Relaxed structures: Pmmn RuB2(001) on P21/c La2SiO5(10-1)

11 cells of RuB2(001) on 2 of La2SiO5(10-1), with [120] along [101]; the film is strained by +0.4% and −1.1% in the plane and +0.4% along its normal. The learned potential PET-MAD placed the film on the substrate, for up to three pairs of terminations. DFT then relaxed up to 6 Å on each side of the interface, with the rest of the substrate held and the rest of the film rigid, and the same atoms of each slab alone.

The interface (132 B, 48 La, 120 O, 66 Ru and 24 Si atoms), relaxed in r2SCAN+rVV10:
390
Lattice="0 9.6815 0 -15.003 0 0 0 0 44.8" pbc="T T F"
O -14.373 5.784 7.188
O -6.872 5.784 7.188
O -11.07 2.327 7.463
O -3.568 2.327 7.463
O -12.238 9.475 7.615
O -4.736 9.475 7.615
O -9.337 4.455 7.74
O -1.836 4.455 7.74
O -8.426 9.468 7.842
O -0.925 9.468 7.842
La -12.299 4.431 8.029
La -4.798 4.431 8.029
La -14.091 8.067 8.109
La -6.589 8.067 8.109
Si -8.015 5.23 8.229
Si -0.514 5.23 8.229
Si -11.896 1.221 8.322
Si -4.394 1.221 8.322
La -8.815 2.09 8.504
La -1.313 2.09 8.504
La -10.267 8.185 8.523
La -2.766 8.185 8.523
O -12.117 6.65 8.809
O -4.616 6.65 8.809
O -13.168 1.996 8.924
O -5.667 1.996 8.924
O -14.649 4.16 9.134
O -7.147 4.16 9.134
O -8.43 6.587 9.08
O -0.928 6.587 9.08
O -10.742 0.769 9.441
O -3.24 0.769 9.441
O -11.782 4.271 10.31
O -4.281 4.271 10.31
O -7.817 0.875 10.61
O -0.315 0.875 10.61
O -14.014 8.155 10.608
O -6.512 8.155 10.608
O -9.388 2.994 10.776
O -1.887 2.994 10.776
O -10.299 7.979 10.865
O -2.798 7.979 10.865
La -13.898 2.954 11.12
La -6.396 2.954 11.12
La -12.196 6.578 11.253
La -4.694 6.578 11.253
Si -10.671 3.73 11.402
Si -3.17 3.73 11.402
Si -14.439 9.488 11.473
Si -6.937 9.488 11.473
La -8.429 6.623 11.611
La -0.928 6.623 11.611
La -10.101 0.577 11.744
La -2.599 0.577 11.744
O -14.035 5.253 12.019
O -6.533 5.253 12.019
O -13.163 0.545 12.104
O -5.661 0.545 12.104
O -10.259 5.077 12.234
O -2.757 5.077 12.234
O -11.533 2.673 12.303
O -4.032 2.673 12.303
O -8.032 8.917 12.563
O -0.531 8.917 12.563
O -14.472 2.815 13.499
O -6.971 2.815 13.499
O -12.246 6.654 13.828
O -4.744 6.654 13.828
O -10.972 9.059 13.759
O -3.47 9.059 13.759
O -9.357 1.493 13.964
O -1.856 1.493 13.964
O -8.45 6.493 14.046
O -0.948 6.493 14.046
La -12.407 1.499 14.334
La -4.905 1.499 14.334
La -14.068 5.102 14.447
La -6.566 5.102 14.447
Si -8.086 2.261 14.58
Si -0.585 2.261 14.58
Si -11.837 8.004 14.667
Si -4.335 8.004 14.667
La -10.317 5.163 14.8
La -2.816 5.163 14.8
La -8.656 8.767 14.913
La -1.155 8.767 14.913
O -12.201 3.772 15.201
O -4.699 3.772 15.201
O -13.108 8.772 15.283
O -5.607 8.772 15.283
O -8.495 3.611 15.418
O -0.994 3.611 15.418
O -14.722 1.207 15.488
O -7.221 1.207 15.488
O -10.722 7.45 15.747
O -3.22 7.45 15.747
O -11.783 1.348 16.684
O -4.281 1.348 16.684
O -7.782 7.592 16.943
O -0.281 7.592 16.943
O -14.009 5.188 17.013
O -6.508 5.188 17.013
O -9.396 0.027 17.148
O -1.895 0.027 17.148
O -10.304 5.026 17.23
O -2.802 5.026 17.23
La -13.848 0.032 17.518
La -6.347 0.032 17.518
La -12.187 3.636 17.631
La -4.686 3.636 17.631
Si -10.668 0.794 17.764
Si -3.166 0.794 17.764
Si -14.418 6.538 17.851
Si -6.917 6.538 17.851
La -8.437 3.696 17.984
La -0.935 3.696 17.984
La -10.098 7.3 18.097
La -2.596 7.3 18.097
O -14.055 2.306 18.385
O -6.553 2.306 18.385
O -13.147 7.306 18.467
O -5.646 7.306 18.467
O -10.259 2.144 18.603
O -2.757 2.144 18.603
O -11.533 9.422 18.672
O -4.032 9.422 18.672
O -8.032 5.984 18.931
O -0.531 5.984 18.931
O -14.472 9.563 19.868
O -6.971 9.563 19.868
O -4.727 3.743 20.231
O -10.95 6.08 20.173
O -3.489 6.155 20.152
O -12.23 3.711 20.256
O -9.344 8.144 20.266
O -8.478 3.595 20.446
O -0.951 3.578 20.42
O -1.826 8.261 20.387
La -12.421 8.177 20.701
La -4.89 8.278 20.713
La -14.08 2.164 20.779
La -6.589 2.153 20.787
Si -8.095 8.936 20.878
Si -0.565 9.047 21.007
La -10.354 2.216 21.142
Si -11.835 5.064 21.107
Si -4.321 5.087 21.073
La -2.805 2.256 21.225
La -8.678 5.819 21.329
La -1.126 5.88 21.269
O -12.245 0.744 21.516
O -4.702 0.935 21.631
O -13.12 5.861 21.645
O -8.607 0.585 21.671
O -7.16 7.878 21.708
O -5.57 5.813 21.772
O -0.962 0.71 21.862
O -14.692 7.99 21.916
O -3.179 4.557 22.145
O -10.734 4.546 22.228
O -4.19 8.233 22.98
O -6.867 2.141 23.161
O -0.132 4.892 23.232
O -11.872 7.917 23.164
O -13.959 2.409 23.288
O -9.152 7.624 23.413
O -10.511 1.935 23.464
O -7.792 4.704 23.611
O -1.899 6.779 23.601
O -2.854 2.25 23.715
La -12.379 0.615 23.867
La -6.368 6.886 23.886
La -13.912 6.894 24.016
La -8.585 0.378 24.098
La -4.841 0.884 24.052
Si -14.312 3.776 24.071
Si -3.15 7.673 24.086
Si -10.572 7.662 24.177
Si -7.179 3.33 24.25
O -6.545 9.061 24.393
La -2.693 4.545 24.508
La -1.037 1.022 24.623
La -10.432 3.929 24.644
O -13.016 4.49 24.758
O -14.242 9.109 24.772
O -2.666 9 24.918
O -10.831 6.305 24.988
O -4.12 6.661 24.975
O -10.637 9.073 25.039
O -8.426 2.657 25.103
O -0.499 3.326 25.094
O -5.771 3.381 25.057
Ru -11.301 0.521 26.924
Ru -14.127 9.313 26.911
Ru -8.578 1.571 26.99
Ru -5.909 2.409 27.004
Ru -0.513 4.064 27.022
Ru -12.833 4.922 26.974
Ru -10.115 5.905 27.005
Ru -7.337 6.747 27.017
Ru -4.581 7.576 26.971
Ru -1.917 8.454 26.963
Ru -3.245 3.183 27.057
B -13.153 1.477 27.625
B -6.838 0.554 27.699
B -0.893 0.606 27.652
B -4.165 1.337 27.655
B -1.446 2.214 27.698
B -10.488 2.396 27.653
B -13.698 3.116 27.711
B -10.966 4.051 27.689
B -4.995 4.201 27.738
B -8.286 4.962 27.721
B -2.293 5.024 27.71
B -5.555 5.796 27.719
B -14.596 5.881 27.709
B -2.781 6.653 27.725
B -11.896 6.779 27.732
B -0.09 7.556 27.707
B -9.091 7.723 27.709
B -12.313 8.415 27.69
B -6.359 8.55 27.726
B -9.514 9.37 27.715
B -3.689 9.379 27.733
B -7.711 3.343 27.763
B -14.375 0.538 28.811
B -11.659 1.434 28.807
B -12.508 4.09 28.85
B -13.857 8.495 28.83
B -11.121 9.361 28.831
B -2.115 9.354 28.833
B -8.384 0.609 28.86
B -5.67 1.471 28.871
B -2.936 2.283 28.877
B -8.95 2.352 28.862
B -6.201 3.223 28.878
B -0.228 3.196 28.867
B -3.487 4.101 28.883
B -9.789 5.001 28.866
B -0.766 4.952 28.892
B -13.043 5.832 28.859
B -7.053 5.864 28.878
B -4.323 6.732 28.854
B -10.311 6.758 28.865
B -7.581 7.646 28.873
B -1.588 7.613 28.865
B -4.857 8.472 28.871
Ru -3.897 0.553 29.738
Ru -1.155 1.407 29.726
Ru -13.441 2.302 29.71
Ru -10.734 3.21 29.72
Ru -2.536 5.857 29.749
Ru -14.819 6.729 29.728
Ru -12.096 7.617 29.747
Ru -6.616 9.389 29.742
Ru -8.005 4.112 29.754
Ru -5.273 4.994 29.761
Ru -9.347 8.517 29.753
Ru -11.402 0.569 30.922
Ru -8.671 1.455 30.934
Ru -5.939 2.337 30.937
Ru -3.215 3.207 30.931
Ru -0.491 4.092 30.939
Ru -12.764 4.971 30.933
Ru -10.032 5.857 30.936
Ru -7.305 6.741 30.938
Ru -4.583 7.612 30.936
Ru -1.854 8.491 30.932
Ru -14.129 9.371 30.928
B -6.89 0.553 31.792
B -0.906 0.591 31.791
B -4.163 1.433 31.792
B -13.182 1.471 31.791
B -1.435 2.314 31.792
B -10.454 2.351 31.791
B -13.71 3.194 31.792
B -7.726 3.231 31.791
B -10.982 4.074 31.792
B -4.998 4.111 31.791
B -8.254 4.954 31.792
B -2.27 4.991 31.791
B -5.527 5.834 31.792
B -14.546 5.872 31.791
B -2.799 6.714 31.792
B -11.818 6.752 31.791
B -9.09 7.632 31.791
B -0.071 7.594 31.792
B -12.346 8.475 31.792
B -6.362 8.512 31.791
B -9.618 9.355 31.792
B -3.634 9.392 31.791
B -14.393 0.554 32.904
B -8.407 0.591 32.904
B -11.665 1.434 32.904
B -5.679 1.472 32.904
B -8.938 2.314 32.904
B -2.952 2.352 32.904
B -6.21 3.194 32.904
B -0.224 3.232 32.904
B -12.499 4.112 32.904
B -3.482 4.074 32.904
B -9.771 4.992 32.904
B -0.754 4.955 32.904
B -13.03 5.835 32.904
B -7.043 5.872 32.904
B -10.302 6.715 32.904
B -4.316 6.752 32.904
B -7.574 7.595 32.904
B -1.588 7.633 32.904
B -13.863 8.513 32.904
B -4.846 8.475 32.904
B -11.135 9.393 32.904
B -2.118 9.355 32.904
Ru -3.899 0.574 33.762
Ru -1.171 1.454 33.762
Ru -13.446 2.334 33.762
Ru -10.718 3.214 33.762
Ru -7.99 4.094 33.762
Ru -5.263 4.974 33.762
Ru -2.535 5.854 33.762
Ru -14.81 6.735 33.762
Ru -12.082 7.615 33.762
Ru -9.354 8.495 33.762
Ru -6.626 9.375 33.762
Ru -11.402 0.573 34.939
Ru -8.675 1.453 34.939
Ru -5.947 2.333 34.939
Ru -3.219 3.213 34.939
Ru -0.491 4.094 34.939
Ru -12.766 4.974 34.939
Ru -10.039 5.854 34.939
Ru -7.311 6.734 34.939
Ru -4.583 7.614 34.939
Ru -1.855 8.494 34.939
Ru -14.13 9.374 34.939
B -6.897 0.583 35.828
B -0.902 0.564 35.828
B -13.178 1.444 35.828
B -4.169 1.463 35.828
B -10.45 2.325 35.828
B -1.441 2.343 35.828
B -13.716 3.223 35.828
B -7.722 3.205 35.828
B -10.989 4.103 35.828
B -4.994 4.085 35.828
B -8.261 4.984 35.828
B -2.266 4.965 35.828
B -14.542 5.845 35.828
B -5.533 5.864 35.828
B -11.814 6.725 35.828
B -2.805 6.744 35.828
B -9.086 7.606 35.828
B -0.077 7.624 35.828
B -12.353 8.504 35.828
B -6.358 8.486 35.828
B -9.625 9.384 35.828
B -3.63 9.366 35.828
B -14.375 0.503 36.979
B -8.428 0.646 36.983
B -11.647 1.383 36.979
B -5.7 1.527 36.983
B -8.919 2.263 36.979
B -2.973 2.407 36.983
B -6.191 3.143 36.979
B -0.245 3.287 36.983
B -3.463 4.023 36.979
B -12.52 4.167 36.983
B -0.736 4.903 36.979
B -9.792 5.047 36.983
B -13.011 5.783 36.979
B -7.064 5.927 36.983
B -10.283 6.664 36.979
B -4.337 6.808 36.983
B -7.555 7.544 36.979
B -1.609 7.688 36.983
B -4.827 8.424 36.979
B -13.884 8.568 36.983
B -2.099 9.304 36.979
B -11.156 9.448 36.983
Ru -3.899 0.573 37.657
Ru -1.171 1.453 37.657
Ru -13.447 2.333 37.657
Ru -10.719 3.213 37.657
Ru -7.991 4.093 37.657
Ru -5.263 4.973 37.657
Ru -2.535 5.853 37.657
Ru -14.81 6.734 37.657
Ru -12.083 7.614 37.657
Ru -9.355 8.494 37.657
Ru -6.627 9.374 37.657

The strained slab of Pmmn RuB2(001) alone (132 B and 66 Ru atoms), relaxed in r2SCAN+rVV10:
198
Lattice="0 9.6815 0 -15.003 0 0 0 0 24" pbc="T T F"
Ru -11.412 0.579 6.663
Ru -8.684 1.46 6.663
Ru -5.956 2.34 6.663
Ru -3.228 3.22 6.663
Ru -0.5 4.1 6.663
Ru -12.775 4.98 6.663
Ru -10.048 5.86 6.663
Ru -7.32 6.74 6.663
Ru -4.592 7.621 6.663
Ru -1.864 8.501 6.663
Ru -14.139 9.381 6.663
B -6.887 0.519 7.357
B -0.933 0.639 7.357
B -4.16 1.399 7.357
B -13.208 1.52 7.357
B -1.432 2.28 7.357
B -10.48 2.4 7.357
B -13.707 3.16 7.357
B -7.753 3.28 7.357
B -10.979 4.04 7.357
B -5.025 4.16 7.357
B -8.251 4.92 7.357
B -2.297 5.04 7.357
B -5.523 5.8 7.357
B -14.572 5.92 7.357
B -2.796 6.68 7.357
B -11.844 6.8 7.357
B -0.068 7.56 7.357
B -9.116 7.681 7.357
B -12.343 8.441 7.357
B -6.389 8.561 7.357
B -9.615 9.321 7.357
B -3.661 9.441 7.357
B -14.409 0.585 8.514
B -8.414 0.573 8.514
B -11.681 1.466 8.514
B -5.686 1.453 8.514
B -8.954 2.346 8.514
B -2.958 2.334 8.514
B -6.226 3.226 8.514
B -0.231 3.214 8.514
B -12.506 4.094 8.514
B -3.498 4.106 8.514
B -9.778 4.974 8.514
B -0.77 4.986 8.514
B -13.045 5.866 8.514
B -7.05 5.854 8.514
B -10.317 6.746 8.514
B -4.322 6.734 8.514
B -7.59 7.627 8.514
B -1.595 7.614 8.514
B -13.87 8.495 8.514
B -4.862 8.507 8.514
B -11.142 9.375 8.514
B -2.134 9.387 8.514
Ru -3.91 0.58 9.389
Ru -1.182 1.46 9.389
Ru -13.457 2.34 9.389
Ru -10.729 3.22 9.389
Ru -8.002 4.1 9.389
Ru -5.274 4.98 9.389
Ru -2.546 5.86 9.389
Ru -14.821 6.74 9.389
Ru -12.093 7.62 9.389
Ru -9.366 8.501 9.389
Ru -6.638 9.381 9.389
Ru -11.412 0.579 10.582
Ru -8.685 1.459 10.582
Ru -5.957 2.339 10.582
Ru -3.229 3.22 10.582
Ru -0.501 4.1 10.582
Ru -12.776 4.98 10.582
Ru -10.049 5.86 10.582
Ru -7.321 6.74 10.582
Ru -4.593 7.62 10.582
Ru -1.865 8.5 10.582
Ru -14.14 9.38 10.582
B -6.902 0.56 11.444
B -0.918 0.598 11.444
B -4.175 1.44 11.444
B -13.194 1.478 11.444
B -1.447 2.321 11.444
B -10.466 2.358 11.444
B -13.722 3.201 11.444
B -7.738 3.238 11.444
B -10.994 4.081 11.444
B -5.01 4.118 11.444
B -8.266 4.961 11.444
B -2.282 4.998 11.444
B -5.538 5.841 11.444
B -14.558 5.878 11.444
B -2.811 6.721 11.444
B -11.83 6.759 11.444
B -9.102 7.639 11.444
B -0.083 7.601 11.444
B -12.358 8.482 11.444
B -6.374 8.519 11.444
B -9.63 9.362 11.444
B -3.646 9.399 11.444
B -14.405 0.561 12.557
B -8.419 0.598 12.557
B -11.678 1.441 12.557
B -5.691 1.478 12.557
B -8.95 2.321 12.557
B -2.964 2.359 12.557
B -6.222 3.201 12.557
B -0.236 3.239 12.557
B -12.511 4.119 12.557
B -3.494 4.081 12.557
B -9.783 4.999 12.557
B -0.766 4.962 12.557
B -13.041 5.842 12.557
B -7.055 5.879 12.557
B -10.314 6.722 12.557
B -4.327 6.759 12.557
B -7.586 7.602 12.557
B -1.6 7.639 12.557
B -13.875 8.52 12.557
B -4.858 8.482 12.557
B -11.147 9.4 12.557
B -2.13 9.362 12.557
Ru -3.911 0.581 13.415
Ru -1.183 1.461 13.415
Ru -13.458 2.341 13.415
Ru -10.73 3.221 13.415
Ru -8.002 4.101 13.415
Ru -5.274 4.981 13.415
Ru -2.547 5.861 13.415
Ru -14.822 6.742 13.415
Ru -12.094 7.622 13.415
Ru -9.366 8.502 13.415
Ru -6.638 9.382 13.415
Ru -11.415 0.58 14.592
Ru -8.687 1.46 14.592
Ru -5.959 2.34 14.592
Ru -3.231 3.22 14.592
Ru -0.503 4.101 14.592
Ru -12.778 4.981 14.592
Ru -10.051 5.861 14.592
Ru -7.323 6.741 14.592
Ru -4.595 7.621 14.592
Ru -1.867 8.501 14.592
Ru -14.142 9.381 14.592
B -6.909 0.59 15.481
B -0.914 0.571 15.481
B -13.19 1.451 15.481
B -4.181 1.47 15.481
B -10.462 2.332 15.481
B -1.453 2.35 15.481
B -13.729 3.23 15.481
B -7.734 3.212 15.481
B -11.001 4.11 15.481
B -5.006 4.092 15.481
B -8.273 4.99 15.481
B -2.278 4.972 15.481
B -14.554 5.852 15.481
B -5.545 5.87 15.481
B -11.826 6.732 15.481
B -2.817 6.751 15.481
B -9.098 7.612 15.481
B -0.089 7.631 15.481
B -12.365 8.511 15.481
B -6.37 8.492 15.481
B -9.637 9.391 15.481
B -3.642 9.373 15.481
B -14.387 0.509 16.632
B -8.44 0.653 16.636
B -11.659 1.39 16.632
B -5.713 1.534 16.636
B -8.931 2.27 16.632
B -2.985 2.414 16.636
B -6.203 3.15 16.632
B -0.257 3.294 16.636
B -3.475 4.03 16.632
B -12.532 4.174 16.636
B -0.748 4.91 16.632
B -9.804 5.054 16.636
B -13.023 5.79 16.632
B -7.076 5.934 16.636
B -10.295 6.67 16.632
B -4.349 6.814 16.636
B -7.567 7.551 16.632
B -1.621 7.694 16.636
B -4.839 8.431 16.632
B -13.896 8.575 16.636
B -2.111 9.311 16.632
B -11.168 9.455 16.636
Ru -3.911 0.58 17.31
Ru -1.183 1.46 17.31
Ru -13.459 2.34 17.31
Ru -10.731 3.22 17.31
Ru -8.003 4.1 17.31
Ru -5.275 4.98 17.31
Ru -2.547 5.86 17.31
Ru -14.822 6.74 17.31
Ru -12.095 7.621 17.31
Ru -9.367 8.501 17.31
Ru -6.639 9.381 17.31
